Relaxed structures from a DFT study of As on N's site next to F on N's site in GaN (P63mc)

They can include metastable forms and reference structures, such as a clean host or a free molecule. Learned potentials proposed many of the starting structures, and made any amorphous part.

A periodic cell (AsFGa78N76), relaxed in r2SCAN:
156
Lattice="11.1433 -2.7573 5.1844 -1.5919 -8.2718 10.3687 6.3676 -5.5145 -10.3687" pbc="T T T"
N 7.955 -6.433 -8.421
Ga 6.355 -7.349 -7.797
N 9.549 -7.371 -5.879
N 6.357 -7.328 -5.851
N 12.758 -7.365 -5.831
N 4.734 -4.581 -5.838
Ga 7.964 -6.451 -5.259
Ga 11.142 -6.482 -5.277
Ga 6.388 -9.151 -5.187
Ga 4.773 -6.419 -5.191
N 7.964 -6.481 -3.323
N 11.127 -6.515 -3.348
N 6.337 -3.662 -3.306
N 6.373 -9.185 -3.232
N 9.555 -9.217 -3.238
N 12.737 -9.211 -3.239
N 15.906 -9.19 -3.243
N 4.782 -6.431 -3.233
N 3.182 -3.675 -3.226
Ga 7.967 -4.599 -2.87
Ga 4.78 -10.097 -2.585
Ga 7.958 -10.114 -2.594
Ga 11.15 -10.131 -2.599
Ga 14.329 -10.123 -2.599
Ga 9.54 -7.38 -2.626
Ga 12.719 -7.377 -2.605
Ga 15.891 -7.355 -2.601
Ga 6.378 -7.349 -2.601
Ga 4.784 -4.592 -2.6
F 11.347 -5.258 -1.138
N 9.558 -7.507 -0.663
N 6.35 -12.865 -0.609
N 11.165 -10.156 -0.645
N 4.75 -10.123 -0.633
N 7.934 -10.141 -0.639
N 14.35 -10.128 -0.646
N 3.19 -7.352 -0.633
N 6.346 -7.41 -0.644
N 12.76 -7.441 -0.641
N 4.753 -4.593 -0.642
As 8.236 -4.524 -0.61
N 3.188 -1.847 -0.612
Ga 7.943 -11.963 0.008
Ga 11.153 -11.979 -0.005
Ga 14.336 -11.952 -0.001
Ga 4.761 -11.949 0.024
Ga 9.555 -9.309 -0.006
Ga 12.766 -9.26 0.001
Ga 6.337 -9.231 0
Ga 4.788 -6.433 0.006
Ga 14.287 -6.409 0.005
Ga 3.163 -3.687 0.001
Ga 1.589 -0.925 -0.001
Ga 7.97 -6.669 0.089
Ga 11.135 -6.737 0.058
Ga 6.249 -3.58 0.074
N 11.149 -11.953 1.948
N 6.347 -9.199 1.949
N 9.559 -9.205 1.945
N 1.594 -6.432 1.946
N 11.142 -6.433 1.946
N 3.179 -3.694 1.946
N 9.555 -14.706 1.954
N 4.756 -11.945 1.97
N 7.956 -11.947 1.96
N 14.331 -11.944 1.953
N 3.152 -9.194 1.966
N 12.741 -9.199 1.954
N 7.957 -6.492 2.023
N 4.776 -6.44 1.959
N 6.333 -3.668 2.011
N 9.587 -3.631 2.103
Ga 6.354 -12.868 2.574
Ga 9.557 -12.869 2.572
Ga 12.743 -12.867 2.585
Ga 4.75 -10.104 2.594
Ga 7.949 -10.098 2.572
Ga 11.15 -10.118 2.587
Ga 14.339 -10.111 2.599
Ga 3.177 -7.352 2.597
Ga 6.347 -7.372 2.627
Ga 9.556 -7.376 2.631
Ga 12.75 -7.36 2.599
Ga 1.589 -4.596 2.599
Ga 4.76 -4.607 2.617
Ga 7.971 -4.594 2.565
Ga 11.175 -4.581 2.637
Ga 3.18 -1.852 2.552
Ga 6.381 -1.83 2.599
N 6.353 -12.857 4.526
N 9.566 -12.876 4.526
N 12.739 -12.866 4.538
N 4.737 -10.087 4.537
N 7.95 -10.076 4.512
N 11.144 -10.103 4.535
N 12.723 -7.359 4.54
N 3.187 -7.347 4.549
N 1.606 -4.561 4.545
N 7.957 -4.613 4.537
N 14.315 -15.608 4.593
N 6.359 -7.364 4.568
N 9.56 -7.36 4.564
N 4.775 -4.608 4.562
N 11.147 -4.615 4.58
Ga 4.732 -11.929 5.127
Ga 7.963 -11.915 5.071
Ga 11.164 -11.933 5.145
Ga 12.724 -14.693 5.207
Ga 14.317 -11.946 5.196
Ga 3.125 -9.183 5.193
Ga 6.347 -9.199 5.193
Ga 9.55 -9.194 5.189
Ga 12.739 -9.192 5.184
Ga 1.626 -6.393 5.192
Ga 4.775 -6.446 5.2
Ga 7.956 -6.441 5.183
Ga 11.143 -6.443 5.202
Ga 3.194 -3.675 5.181
Ga 6.377 -3.693 5.175
Ga 9.541 -3.683 5.169
N 7.995 -11.91 7.006
N 11.138 -11.934 7.111
N 3.191 -9.193 7.143
N 6.377 -9.212 7.142
N 9.56 -9.185 7.132
N 4.78 -6.453 7.147
N 1.6 -6.43 7.145
N 7.96 -6.445 7.136
N 11.147 -6.435 7.143
N 12.703 -14.691 7.158
Ga 9.542 -12.921 7.419
Ga 12.696 -12.857 7.819
Ga 1.617 -10.111 7.804
Ga 4.78 -10.117 7.775
Ga 7.981 -10.109 7.792
Ga 11.145 -10.093 7.786
Ga 3.183 -7.357 7.782
Ga 6.375 -7.37 7.782
Ga 0.01 -7.33 7.812
Ga 9.555 -7.347 7.776
N 4.748 -10.051 9.73
N 8.018 -9.956 9.726
N 11.198 -10.001 9.72
N 6.376 -7.351 9.732
N 3.169 -7.34 9.734
N 9.581 -7.281 9.722
N 12.617 -12.821 9.772
Ga 3.168 -9.164 10.373
Ga 6.383 -9.193 10.371
Ga 9.61 -9.087 10.368
Ga 11.002 -11.812 10.469
Ga 8.522 -11.682 10.563
N 6.375 -9.188 12.326
N 9.566 -9.171 12.334
N 11.194 -11.93 12.431
Ga 7.966 -10.067 13.019
